Relaxed structures from a DFT study of Ta on Si's site in SiGe (F-43m)

They can include metastable forms and reference structures, such as a clean host or a free molecule. Learned potentials proposed many of the starting structures, and made any amorphous part.

A periodic cell (Ge128Si127Ta, charge +1), relaxed in HSE06:
256
Lattice="-11.1025 11.1025 11.1025 11.1025 -11.1025 11.1025 11.1025 11.1025 -11.1025" pbc="T T T"
Ge 11.087 11.112 -8.313
Ge 8.317 13.876 -8.318
Si 9.675 6.981 -6.9
Si 9.688 12.49 -6.913
Si 6.935 15.267 -6.927
Ge 8.3 5.582 -5.526
Ge 13.953 5.614 -5.503
Ge 11.102 8.352 -5.539
Ge 8.286 11.11 -5.512
Ge 5.538 13.88 -5.53
Si 9.677 4.217 -4.119
Si 6.915 6.961 -4.14
Si 12.479 6.958 -4.149
Si 4.148 9.721 -4.144
Si 9.701 9.726 -4.148
Si 6.876 12.485 -4.101
Si 4.145 15.246 -4.126
Ge 8.324 2.774 -2.762
Ge 5.545 5.542 -2.771
Ge 11.104 5.573 -2.751
Ge 8.315 8.342 -2.762
Ge 8.305 13.88 -2.764
Ge 5.545 16.65 -2.77
Ge 5.449 11.114 -2.674
Ge 2.745 13.855 -2.721
Si 18.034 4.149 -1.388
Si 6.934 4.162 -1.379
Si 12.493 4.164 -1.385
Si 4.161 6.925 -1.386
Si 9.705 6.955 -1.372
Si 1.39 9.651 -1.391
Si 6.919 9.721 -1.373
Si 12.485 9.717 -1.383
Si 9.703 12.495 -1.383
Si 6.901 15.246 -1.37
Si 3.982 12.435 -1.208
Ge 2.778 0.004 -0.003
Ge 19.421 0.006 -0.003
Ge 5.552 2.767 0.003
Ge 11.109 2.772 0.001
Ge 16.644 2.77 -0.002
Ge 2.777 5.532 -0.002
Ge 8.335 5.541 0.005
Ge 13.883 5.553 0.003
Ge 5.564 8.299 -0.002
Ge 11.101 8.333 0.011
Ge 8.315 11.107 0.005
Ge 5.495 13.855 0.029
Ge 2.774 16.653 0
Ge 0 19.449 0.001
Ge 0.089 13.801 0.066
Ge 2.531 10.981 0.243
Si -1.232 9.767 1.337
Si 4.171 -1.38 1.379
Si 9.72 -1.389 1.387
Si 15.26 -1.385 1.392
Si 20.812 -1.374 1.389
Si 1.383 1.387 1.392
Si 6.945 1.383 1.387
Si 12.499 1.39 1.391
Si 18.034 1.389 1.391
Si -1.393 4.153 1.393
Si 4.164 4.151 1.389
Si 9.723 4.156 1.391
Si 15.281 4.176 1.391
Si 1.395 6.92 1.38
Si 6.946 6.921 1.392
Si 12.491 6.938 1.39
Si 4.166 9.651 1.384
Si 9.706 9.719 1.39
Si 6.92 12.486 1.397
Si 4.136 15.274 1.419
Si 1.399 18.059 1.376
Ge 0.601 11.192 2.173
Ge -2.68 8.381 2.739
Ta 0.118 13.76 2.657
Ge 2.709 13.801 2.686
Ge 2.774 -2.756 2.775
Ge 8.33 -2.776 2.774
Ge 13.867 -2.77 2.776
Ge 19.416 -2.751 2.776
Ge 5.555 0 2.778
Ge 11.108 0.001 2.777
Ge 16.643 0.007 2.78
Ge 2.775 2.77 2.781
Ge 8.338 2.764 2.777
Ge 13.887 2.785 2.778
Ge 0.006 5.54 2.769
Ge 5.568 5.523 2.776
Ge 11.105 5.549 2.779
Ge 2.826 8.254 2.785
Ge 8.322 8.325 2.774
Ge 13.882 8.32 2.781
Ge 5.531 11.081 2.761
Ge 8.321 13.875 2.769
Ge -0.027 16.741 2.801
Si 1.437 9.767 4.007
Si 4.187 -4.133 4.142
Si -1.373 6.944 4.148
Si 4.143 12.498 4.135
Si 9.717 -4.163 4.163
Si 15.249 -4.148 4.173
Si 1.386 -1.374 4.167
Si 6.948 -1.384 4.162
Si 12.487 -1.384 4.171
Si 18.025 -1.376 4.176
Si 4.168 1.386 4.167
Si 9.723 1.383 4.167
Si 15.26 1.393 4.174
Si 6.952 4.147 4.164
Si 1.382 4.153 4.168
Si 12.494 4.164 4.168
Si 4.188 6.887 4.178
Si 9.715 6.94 4.16
Si 6.928 9.71 4.16
Si -1.388 12.499 4.162
Si 9.71 12.486 4.154
Si 1.375 15.358 4.261
Ge 8.331 -5.551 5.549
Ge -2.769 5.558 5.544
Ge 8.328 5.551 5.546
Ge -5.533 8.325 5.541
Ge 5.547 8.318 5.549
Ge 11.103 8.326 5.548
Ge 0.036 8.381 5.454
Ge -2.771 11.064 5.546
Ge 2.773 11.091 5.507
Ge 8.321 11.098 5.541
Ge 5.552 13.873 5.524
Ge 5.562 -2.763 5.559
Ge 11.103 -2.778 5.555
Ge 16.639 -2.76 5.563
Ge 2.778 0.006 5.559
Ge 8.336 -0.004 5.557
Ge 13.872 0.004 5.562
Ge -0.01 2.773 5.561
Ge 5.56 2.77 5.557
Ge 11.108 2.773 5.556
Ge 2.777 5.532 5.558
Ge 13.884 5.54 5.565
Ge -0.032 13.931 5.638
Si 15.257 -6.941 6.943
Si 6.941 -4.166 6.937
Si 12.485 -4.182 6.931
Si 4.168 -1.38 6.945
Si 9.717 -1.393 6.949
Si 1.384 1.389 6.946
Si 6.951 1.383 6.945
Si 4.163 4.149 6.945
Si -1.401 4.164 6.943
Si 9.718 4.168 6.932
Si -4.162 6.932 6.936
Si 6.94 6.937 6.936
Si 12.497 6.944 6.936
Si 1.389 6.97 6.894
Si -6.926 9.716 6.924
Si -1.346 9.701 6.916
Si 4.154 9.716 6.924
Si 9.715 9.718 6.929
Si -4.146 12.507 6.921
Si 1.397 12.474 6.922
Si 6.932 12.486 6.927
Si 4.182 15.24 6.946
Si 12.481 1.383 6.957
Ge 5.556 -5.551 8.329
Ge 11.101 -5.58 8.309
Ge 2.785 -2.766 8.337
Ge 8.328 -2.785 8.33
Ge 13.879 -2.804 8.312
Ge -0.005 0.007 8.336
Ge 5.564 0 8.336
Ge 11.116 -0.022 8.346
Ge 2.776 2.77 8.336
Ge 8.353 2.771 8.325
Ge 0 5.572 8.298
Ge 5.549 5.551 8.321
Ge 11.102 5.555 8.32
Ge -8.318 8.332 8.321
Ge -2.766 8.325 8.308
Ge 2.773 8.328 8.314
Ge 8.318 8.34 8.316
Ge -5.536 11.101 8.311
Ge 0.005 11.102 8.322
Ge 5.541 11.103 8.313
Ge 11.099 11.103 8.322
Ge 2.767 13.873 8.323
Ge 8.32 13.873 8.317
Si 12.488 -6.952 9.713
Si 4.169 -4.164 9.718
Si 9.699 -4.215 9.69
Si 6.953 -1.386 9.723
Si 4.166 1.381 9.72
Si 9.742 1.395 9.734
Si 6.931 4.138 9.695
Si 1.384 4.176 9.699
Si 12.458 4.172 9.741
Si -6.94 6.944 9.715
Si -1.393 6.932 9.706
Si 4.159 6.938 9.708
Si 9.735 6.97 9.69
Si -9.707 9.722 9.706
Si -4.15 9.716 9.701
Si 1.387 9.707 9.711
Si 6.932 9.722 9.709
Si -6.93 12.49 9.705
Si -1.38 12.487 9.715
Si 4.157 12.484 9.711
Si 9.71 12.489 9.709
Ge 8.278 5.614 11.027
Ge 11.096 -8.333 11.103
Ge 8.319 -5.571 11.101
Ge 5.564 -2.775 11.104
Ge 11.092 -2.848 11.051
Ge 2.777 -0.004 11.107
Ge 8.37 -0.012 11.104
Ge -0.003 2.785 11.092
Ge 5.555 2.77 11.11
Ge -2.791 5.54 11.096
Ge 2.772 5.553 11.097
Ge -5.546 8.332 11.093
Ge -0.006 8.32 11.098
Ge 5.54 8.337 11.092
Ge -2.77 11.099 11.1
Ge 2.77 11.098 11.1
Si 6.983 -4.133 12.488
Si 4.166 -1.396 12.49
Si 1.384 1.39 12.48
Si 6.955 1.371 12.48
Si -1.393 4.164 12.486
Si 4.159 4.164 12.487
Si 9.616 4.256 12.502
Si -4.162 6.944 12.483
Si 1.385 6.938 12.489
Si 6.924 6.958 12.501
Ge 5.579 -5.531 13.877
Ge -0.002 0.001 13.872
Ge 5.555 -0.001 13.872
Ge 2.773 2.772 13.87
Ge 8.239 2.828 13.909
Ge -0.004 5.549 13.874
Ge -5.545 5.555 13.878
Ge 5.526 5.573 13.876
Si 6.962 -1.402 15.224
Si 4.171 -4.171 15.27
Si 1.388 -1.389 15.26
Si 4.162 1.384 15.257
Si -4.157 4.168 15.261
Si 1.384 4.155 15.257
Si 6.894 4.217 15.303
Ge 2.777 -0.004 16.648
Ge -0.002 2.764 16.642
Ge 2.769 5.541 16.645
Ge 5.536 2.774 16.656
Si 1.388 1.383 18.035
Si -1.389 4.147 18.028
Ge 2.772 2.767 19.427

A periodic cell (Ge128Si127Ta, net moment 1 μB), relaxed in r2SCAN:
256
Lattice="-11.0935 11.0935 11.0935 11.0935 -11.0935 11.0935 11.0935 11.0935 -11.0935" pbc="T T T"
Si 9.705 9.715 -9.706
Ge 8.32 8.331 -8.315
Ge 11.08 11.1 -8.306
Ge 8.311 13.865 -8.311
Si 9.695 6.955 -6.902
Si 6.925 9.711 -6.923
Si 9.683 12.479 -6.909
Si 6.928 15.254 -6.921
Ge 8.31 5.57 -5.526
Ge 13.886 5.605 -5.505
Ge 5.538 8.333 -5.535
Ge 11.092 8.343 -5.53
Ge 8.282 11.102 -5.51
Ge 5.533 13.869 -5.525
Si 9.701 4.203 -4.135
Si 6.921 6.949 -4.143
Si 12.471 6.966 -4.132
Si 4.149 9.711 -4.14
Si 9.694 9.72 -4.146
Si 6.875 12.476 -4.102
Si 4.139 15.233 -4.121
Ge 8.331 2.777 -2.771
Ge 5.545 5.54 -2.77
Ge 16.638 5.545 -2.776
Ge 8.309 8.335 -2.76
Ge 8.301 13.87 -2.763
Ge 5.542 16.636 -2.768
Ge 11.094 5.572 -2.749
Ge 5.45 11.108 -2.676
Ge 2.742 13.846 -2.714
Si 18.017 4.149 -1.389
Si 6.937 4.157 -1.385
Si 12.484 4.161 -1.387
Si 4.161 6.923 -1.387
Si 9.697 6.948 -1.369
Si 1.398 9.656 -1.38
Si 6.914 9.713 -1.373
Si 9.695 12.485 -1.381
Si 6.897 15.231 -1.37
Si 3.986 12.424 -1.212
Ge 2.773 0.003 -0.001
Ge 19.408 0.003 -0.001
Ge 5.551 2.766 -0.001
Ge 11.101 2.771 -0.001
Ge 16.633 2.767 -0.001
Ge 2.776 5.531 -0.004
Ge 8.327 5.538 0.007
Ge 13.872 5.548 0.001
Ge 5.559 8.297 0.002
Ge 11.092 8.328 0.012
Ge 8.307 11.1 0.007
Ge 5.489 13.849 0.027
Ge 2.776 16.633 0.002
Ge 0.003 19.427 0.001
Ge 0.063 13.793 0.063
Ge 2.531 11.001 0.249
Si -1.243 9.749 1.338
Si 4.166 -1.38 1.381
Si 9.712 -1.386 1.386
Si 15.246 -1.382 1.391
Si 1.381 1.386 1.392
Si 6.941 1.382 1.385
Si 12.488 1.39 1.389
Si 18.022 1.386 1.391
Si 4.163 4.149 1.385
Si 9.716 4.152 1.389
Si 15.267 4.171 1.389
Si 1.394 6.919 1.378
Si 6.94 6.917 1.391
Si 12.482 6.933 1.389
Si 4.159 9.655 1.378
Si 9.699 9.712 1.389
Si 6.909 12.475 1.395
Si 4.128 15.249 1.426
Si 1.404 18.04 1.374
Ge 0.555 11.18 2.201
Ta 0.067 13.721 2.629
Ge -2.687 8.37 2.738
Ge 2.718 13.788 2.694
Ge 2.775 -2.759 2.774
Ge 8.322 -2.773 2.772
Ge 13.856 -2.767 2.776
Ge 5.552 0 2.774
Ge 11.099 0.002 2.775
Ge 16.634 0.002 2.779
Ge 2.773 2.769 2.776
Ge 8.331 2.763 2.774
Ge 13.877 2.78 2.776
Ge 0.004 5.539 2.765
Ge 5.562 5.522 2.774
Ge 11.098 5.543 2.776
Ge 2.821 8.257 2.781
Ge 8.318 8.317 2.774
Ge 5.524 11.073 2.767
Ge 8.308 13.865 2.768
Ge 5.541 16.643 2.771
Ge -0.003 16.705 2.784
Si 1.43 9.759 4.013
Si -1.372 6.941 4.145
Si 4.139 12.496 4.13
Si 9.707 -4.159 4.16
Si 4.169 -4.142 4.153
Si 15.239 -4.145 4.169
Si 1.386 -1.377 4.164
Si 6.939 -1.385 4.161
Si 12.477 -1.382 4.169
Si 4.163 1.385 4.162
Si 9.713 1.382 4.165
Si 15.25 1.389 4.171
Si 6.945 4.145 4.16
Si 1.38 4.152 4.16
Si 12.483 4.157 4.166
Si 4.18 6.888 4.171
Si 9.708 6.933 4.157
Si 15.257 6.924 4.166
Si 6.924 9.702 4.154
Si -1.389 12.478 4.19
Si 9.699 12.478 4.152
Si 1.456 15.278 4.199
Ge 5.552 2.769 5.549
Ge 8.322 5.546 5.542
Ge -2.766 5.555 5.539
Ge -5.534 8.316 5.536
Ge 5.545 8.311 5.544
Ge 11.094 8.322 5.543
Ge 0.034 8.374 5.458
Ge -2.785 11.061 5.542
Ge 2.778 11.082 5.503
Ge 8.311 11.092 5.538
Ge 5.539 13.862 5.524
Ge 5.55 -2.765 5.552
Ge 11.092 -2.776 5.55
Ge 2.775 0.005 5.553
Ge 8.327 -0.006 5.552
Ge 13.862 0.003 5.559
Ge -0.008 2.772 5.554
Ge 11.098 2.768 5.553
Ge 2.77 5.532 5.55
Ge 13.869 5.535 5.562
Ge -0.006 13.897 5.614
Si 15.248 -6.934 6.936
Si 6.933 -4.161 6.932
Si 12.476 -4.176 6.927
Si 4.165 -1.379 6.94
Si 9.71 -1.391 6.944
Si 1.383 1.387 6.94
Si 6.94 1.384 6.936
Si 4.155 4.148 6.935
Si -1.398 4.161 6.936
Si 9.711 4.165 6.929
Si -4.159 6.927 6.931
Si 6.935 6.931 6.93
Si 12.484 6.939 6.932
Si 1.385 6.964 6.893
Si -6.921 9.708 6.922
Si -1.354 9.699 6.909
Si 4.153 9.709 6.917
Si 9.705 9.713 6.924
Si -4.147 12.497 6.922
Si 1.405 12.461 6.917
Si 6.925 12.482 6.923
Si 4.164 15.245 6.929
Si 12.472 1.382 6.954
Ge 11.091 -5.573 8.301
Ge 2.781 -2.755 8.339
Ge 8.32 -2.782 8.323
Ge 13.866 -2.796 8.309
Ge -0.006 0.007 8.331
Ge 5.558 0.001 8.328
Ge 11.106 -0.022 8.34
Ge 2.774 2.769 8.329
Ge 8.339 2.767 8.314
Ge 5.54 5.547 8.311
Ge -0.001 5.566 8.295
Ge 11.094 5.551 8.316
Ge -8.311 8.323 8.316
Ge -2.764 8.32 8.302
Ge 2.773 8.322 8.307
Ge 8.313 8.332 8.31
Ge -5.535 11.095 8.309
Ge 0.008 11.092 8.312
Ge 5.538 11.095 8.308
Ge 2.771 13.863 8.313
Ge 8.314 13.862 8.314
Si 12.478 -6.944 9.704
Si 4.166 -4.158 9.711
Si 9.693 -4.209 9.682
Si 1.382 -1.378 9.718
Si 6.948 -1.382 9.716
Si 4.163 1.382 9.714
Si 9.729 1.397 9.718
Si 6.919 4.136 9.682
Si 1.383 4.173 9.693
Si 12.44 4.165 9.739
Si -6.935 6.933 9.709
Si -1.394 6.926 9.701
Si 4.156 6.934 9.701
Si 9.721 6.959 9.686
Si -4.149 9.708 9.695
Si 1.384 9.698 9.703
Si 6.927 9.715 9.701
Si -6.928 12.479 9.7
Si -1.377 12.477 9.703
Si 4.154 12.476 9.704
Si 9.704 12.479 9.703
Ge 11.084 -2.842 11.04
Ge 8.259 5.604 11.022
Ge 11.088 -8.325 11.094
Ge 8.31 -5.564 11.09
Ge 5.558 -2.771 11.095
Ge 2.774 0.001 11.102
Ge 8.362 -0.009 11.095
Ge -0.005 2.784 11.086
Ge 5.552 2.768 11.102
Ge -2.792 5.537 11.089
Ge 2.771 5.548 11.09
Ge -5.542 8.323 11.086
Ge -0.006 8.313 11.09
Ge 5.535 8.333 11.086
Ge -2.767 11.091 11.089
Ge 2.768 11.09 11.09
Si 9.7 -6.941 12.484
Si 6.973 -4.132 12.479
Si 4.163 -1.392 12.481
Si 1.383 1.393 12.475
Si 6.957 1.377 12.475
Si -1.396 4.16 12.478
Si 4.159 4.162 12.479
Si 9.617 4.28 12.477
Si -4.162 6.937 12.479
Si 1.383 6.932 12.481
Si 6.916 6.955 12.49
Ge 5.571 -5.529 13.867
Ge 2.777 -2.779 13.872
Ge -0.003 0.003 13.862
Ge 5.552 0.002 13.86
Ge 2.773 2.773 13.862
Ge 8.261 2.824 13.893
Ge -0.005 5.544 13.865
Ge 5.525 5.568 13.869
Si 1.387 -1.385 15.248
Si 6.948 -1.402 15.215
Si 4.162 1.386 15.247
Si -4.163 4.165 15.249
Si 1.383 4.154 15.247
Si 6.904 4.206 15.28
Ge 2.776 -0.002 16.635
Ge -0.004 2.763 16.629
Ge 5.538 2.777 16.64
Ge -2.775 5.546 16.637
Ge 2.768 5.539 16.634
Si 1.387 1.383 18.02
Si -1.39 4.145 18.013
Ge -0.002 0.001 19.409
Ge 2.771 2.767 19.411
Si 1.392 -1.381 20.792

A periodic cell (Ge128Si127Ta, net moment 1 μB), relaxed in HSE06:
256
Lattice="-11.1025 11.1025 11.1025 11.1025 -11.1025 11.1025 11.1025 11.1025 -11.1025" pbc="T T T"
Si 9.715 9.713 -9.715
Ge 8.328 8.326 -8.328
Si 9.716 6.938 -6.939
Si 15.263 6.939 -6.936
Si 6.941 9.714 -6.942
Ge 8.327 5.55 -5.551
Ge 8.337 11.101 -5.562
Ge 13.878 5.575 -5.52
Ge 11.102 8.327 -5.549
Si 4.162 4.163 -4.164
Si 9.712 4.165 -4.157
Si 15.267 4.166 -4.154
Si 6.939 6.938 -4.164
Si 9.715 9.715 -4.164
Si 6.955 12.492 -4.183
Si 12.487 6.955 -4.144
Ge 2.774 2.776 -2.775
Ge 8.324 2.777 -2.77
Ge 13.878 2.776 -2.771
Ge 5.551 5.55 -2.776
Ge 11.101 5.554 -2.77
Ge 8.327 8.326 -2.776
Ge 5.575 11.1 -2.807
Ge 5.549 16.652 -2.776
Si 4.156 1.389 -1.381
Si 9.713 1.388 -1.385
Si 15.266 1.387 -1.385
Si 1.387 4.164 -1.388
Si 6.937 4.164 -1.385
Si 12.489 4.164 -1.385
Si 4.161 6.939 -1.391
Si 9.713 6.94 -1.385
Si 6.938 9.716 -1.391
Si 4.193 12.488 -1.429
Si 6.937 15.264 -1.388
Si 4.161 18.04 -1.388
Ge 2.846 11.031 -0.092
Ge 2.772 -0.001 0.003
Ge 8.325 0 0.002
Ge 13.877 0 0.001
Ge 19.431 -0.001 0.002
Ge 0.002 2.777 0.003
Ge 5.549 2.776 0.002
Ge 11.103 2.775 0.001
Ge 16.654 2.775 0.001
Ge 8.33 5.548 0.001
Ge 2.775 5.552 -0.001
Ge 13.877 5.552 0.001
Ge 0.005 8.326 -0.004
Ge 5.561 8.316 -0.001
Ge 11.101 8.329 0.002
Ge 8.325 11.102 -0.001
Ge 5.55 13.871 -0.003
Ge 2.768 16.654 -0.004
Si 4.161 -1.389 1.388
Si 9.716 -1.386 1.388
Si 15.263 -1.386 1.389
Si 1.387 1.388 1.388
Si 6.937 1.388 1.388
Si 12.49 1.387 1.388
Si 18.042 1.388 1.388
Si -1.387 4.165 1.388
Si 4.161 4.165 1.388
Si 9.716 4.161 1.389
Si 15.264 4.161 1.387
Si 1.387 6.938 1.388
Si 6.945 6.932 1.39
Si 12.49 6.94 1.388
Si 4.178 9.699 1.395
Si 9.713 9.716 1.388
Ta 1.385 12.489 1.385
Si 6.939 12.49 1.388
Si 4.177 15.28 1.381
Si 1.387 18.042 1.388
Ge 2.774 -2.777 2.777
Ge 8.329 -2.773 2.775
Ge 0.002 -0.001 2.773
Ge 5.548 -0.001 2.774
Ge 11.102 0 2.775
Ge 16.654 0 2.775
Ge -2.774 2.776 2.774
Ge 2.772 2.777 2.774
Ge 8.325 2.775 2.775
Ge 13.877 2.775 2.775
Ge 16.65 5.548 2.775
Ge -0.001 5.552 2.778
Ge 5.549 5.552 2.775
Ge 11.102 5.552 2.775
Ge 2.769 8.327 2.779
Ge 8.325 8.329 2.775
Ge 5.55 11.108 2.779
Ge -2.777 13.872 2.779
Ge 8.325 13.878 2.777
Ge 0.005 16.654 2.779
Ge -0.071 11.032 2.868
Ge 2.843 13.947 2.866
Si 1.387 -1.389 4.164
Si 6.936 -1.389 4.161
Si 12.489 -1.39 4.161
Si -1.382 1.388 4.157
Si 4.156 1.387 4.157
Si 9.713 1.387 4.161
Si 15.267 1.388 4.161
Si -4.163 4.164 4.161
Si 1.387 4.164 4.165
Si 6.936 4.164 4.16
Si 12.49 4.164 4.161
Si -1.387 6.938 4.167
Si 4.161 6.94 4.164
Si 9.713 6.941 4.16
Si -4.164 9.716 4.167
Si 1.385 9.683 4.206
Si 6.937 9.716 4.164
Si -1.42 12.488 4.205
Si 4.192 12.492 4.204
Si -4.163 15.264 4.164
Si 1.389 15.296 4.205
Si 6.938 15.264 4.167
Ge 11.101 -2.779 5.546
Ge 16.656 -2.779 5.546
Ge 8.323 -0.002 5.546
Ge 13.878 -0.001 5.546
Ge 5.54 2.776 5.54
Ge 11.101 2.776 5.546
Ge 16.656 2.776 5.546
Ge 8.323 5.554 5.546
Ge 13.878 5.553 5.546
Ge 11.101 8.337 5.54
Ge 8.326 -5.551 5.552
Ge 5.551 -2.776 5.552
Ge 2.774 0 5.551
Ge 0 2.776 5.551
Ge -2.777 5.55 5.552
Ge 2.775 5.55 5.554
Ge -5.552 8.326 5.552
Ge -0.002 8.302 5.584
Ge 5.549 8.328 5.552
Ge -2.801 11.101 5.583
Ge 2.776 11.101 5.563
Ge 8.326 11.103 5.553
Ge -5.553 13.878 5.554
Ge -0.003 13.879 5.563
Ge 5.574 13.879 5.583
Si 9.714 -6.94 6.94
Si 6.939 -4.163 6.94
Si 12.487 -4.181 6.92
Si 4.162 -1.388 6.94
Si 9.712 -1.39 6.933
Si 15.268 -1.391 6.929
Si 1.387 1.388 6.939
Si 6.922 1.385 6.92
Si 12.489 1.387 6.931
Si -1.388 4.163 6.94
Si 4.162 4.162 6.939
Si 9.711 4.166 6.929
Si 15.267 4.165 6.933
Si -4.165 6.938 6.941
Si 6.937 6.94 6.938
Si 12.492 6.956 6.92
Si -6.94 9.715 6.94
Si -1.391 9.712 6.949
Si 4.164 9.713 6.946
Si 9.715 9.715 6.939
Si 1.387 12.49 6.947
Si 1.389 6.922 6.959
Si -4.18 12.493 6.959
Si 6.954 12.488 6.958
Ge 8.336 -8.326 8.338
Ge 11.102 -5.552 8.325
Ge 5.553 -5.549 8.332
Ge 2.776 -2.765 8.339
Ge 8.327 -2.775 8.327
Ge 13.879 -2.801 8.295
Ge -0.001 0.001 8.327
Ge 5.55 -0.001 8.325
Ge 11.1 -0.002 8.315
Ge -2.776 2.775 8.325
Ge 2.775 2.774 8.327
Ge 8.302 2.777 8.295
Ge 13.878 2.777 8.315
Ge -0.002 5.54 8.339
Ge 5.55 5.552 8.327
Ge 11.1 5.576 8.294
Ge -2.779 8.324 8.333
Ge 2.776 8.324 8.333
Ge 8.325 8.327 8.326
Ge -5.563 11.102 8.339
Ge -0.002 11.101 8.332
Ge 5.553 11.101 8.332
Si 9.721 -9.715 9.721
Si 6.941 -6.939 9.718
Si 4.163 -4.161 9.718
Si 9.715 -4.163 9.714
Si 1.386 -1.382 9.721
Si 6.939 -1.387 9.715
Si 12.492 -1.419 9.673
Si -1.389 1.388 9.714
Si 4.163 1.387 9.714
Si 9.683 1.389 9.674
Si 1.388 4.156 9.722
Si 6.938 4.162 9.711
Si 12.487 4.195 9.673
Si -1.389 6.936 9.718
Si 4.163 6.937 9.718
Si 9.715 6.939 9.711
Si -9.715 9.714 9.714
Si -4.167 9.714 9.718
Si 1.387 9.713 9.718
Si 6.94 9.714 9.718
Ge 11.03 2.847 11.011
Ge 8.328 -5.551 11.103
Ge 5.551 -2.774 11.104
Ge 2.776 0.003 11.105
Ge 8.326 0.006 11.099
Ge -0.002 2.772 11.105
Ge 5.551 2.775 11.101
Ge -2.778 5.549 11.103
Ge 2.775 5.549 11.104
Ge 8.315 5.562 11.101
Ge -5.554 8.326 11.103
Ge -0.001 8.325 11.104
Ge 5.547 8.33 11.104
Ge 11.102 8.326 11.101
Si 6.932 -4.17 12.489
Si 4.164 -1.387 12.491
Si 9.699 -1.403 12.484
Si 1.387 1.387 12.491
Si 6.938 1.387 12.49
Si -1.39 4.162 12.491
Si 4.164 4.161 12.49
Si 9.698 4.179 12.497
Si -4.159 6.945 12.489
Si 1.387 6.937 12.491
Si 6.932 6.945 12.492
Ge 2.775 -2.774 13.877
Ge 8.316 -2.786 13.88
Ge -0.002 0.003 13.876
Ge 5.551 0 13.88
Ge 2.776 2.772 13.876
Ge -0.001 5.549 13.877
Ge 5.551 5.549 13.878
Ge -5.543 5.561 13.879
Ge 2.775 8.325 13.877
Si 4.163 -4.162 15.264
Si 1.388 -1.381 15.26
Si -1.389 1.387 15.267
Si 4.163 1.388 15.267
Si 1.386 4.156 15.26
Si -1.39 6.937 15.263
Si 4.163 6.936 15.263
Ge 2.776 5.54 16.643
Ge 2.775 0.001 16.654
Ge -0.001 2.774 16.654
Si 1.387 1.388 18.042
Ge 2.775 -2.775 19.427
Ge 0 0 19.43
